Crystal record: La2Y2Pt2O (I4/mmm)

This crystal was modelled from La2Y2Sn2O (I4/mmm; itself a constructed crystal) by replacing Sn by Pt.

How was it computed?
We optimised the atoms and lattice with plane-wave r2SCAN in our DFT code, keeping the symmetry. For comparison we relaxed it with PBEsol (our DFT code).

Computing times, on virtual CPUs of a shared AMD EPYC server
Method | k-points | One run
r2SCAN (our DFT code) | 9×9×9 | 81 s on 1 CPU
PBEsol (our DFT code) | 9×9×9 | 53 s on 1 CPU
r2SCAN-L (VASP) | 9×9×9 | not given
LAK (VASP) | 9×9×9 | not given
HSE06 (our DFT code) | 7×7×7 | 41 s on 8 CPUs
HISS (our DFT code) | 7×7×7 | 44 s on 8 CPUs
One run is the wall time to compute the 7-atom cell from scratch, at fixed geometry with those k-points, plus any analysis of its bands, orbitals and charges, which differs between methods.

The resistivity is only the part that phonons cause in a perfect, ordered crystal, by the Boltzmann equation with harmonic phonons and no thermal expansion. In tests, half of 74 compounds measured 1.1 to 2 times r2SCAN's value, or 1.2 to 2.1 times PBEsol's, in part from their defects. A quarter measured more, carbides often several times as much, and a few about a third less than was computed. Oxides are less sure: in IrO₂, both functionals give only about a quarter of a clean crystal's value. Spin-orbit coupling is left out, and can matter with Pt: in tests with Ta, W, Re, Ir and Pt, leaving it out put the resistivity 4 to 36% low. The mean over directions is the inverse of the mean conductivity, and is near a polycrystal's value.

Where are the atoms?
data_La2Y2Pt2O
_symmetry_space_group_name_H-M 'I4/mmm'
_symmetry_Int_Tables_number 139
_cell_length_a 4.707
_cell_length_b 4.707
_cell_length_c 14.675
_cell_angle_alpha 90
_cell_angle_beta 90
_cell_angle_gamma 90
loop_
_atom_site_label
_atom_site_fract_x
_atom_site_fract_y
_atom_site_fract_z
O1 0 0 0
Y1 0 0.5 0
Pt1 0 0 0.3749
La1 0 0 0.1853

What is known of its stability?
At 0 K, r2SCAN finds no imaginary vibration in a supercell of 189 atoms, though the machine-learned potential SevenNet-l3i5 finds it unstable against strain.

What does the calculation predict?
Formation energy (eV/atom): r2SCAN gives −1.713, PBEsol gives −1.551
Volume per atom (Å³): r2SCAN gives 23.22, PBEsol gives 22.51
Resistivity from phonons at 300 K (mean over directions), in μΩ cm: r2SCAN gives 46.3, PBEsol gives 50.2
Bulk modulus (GPa): PBEsol gives 97

It has no band gap in r2SCAN. It has none in HSE06 or HISS either.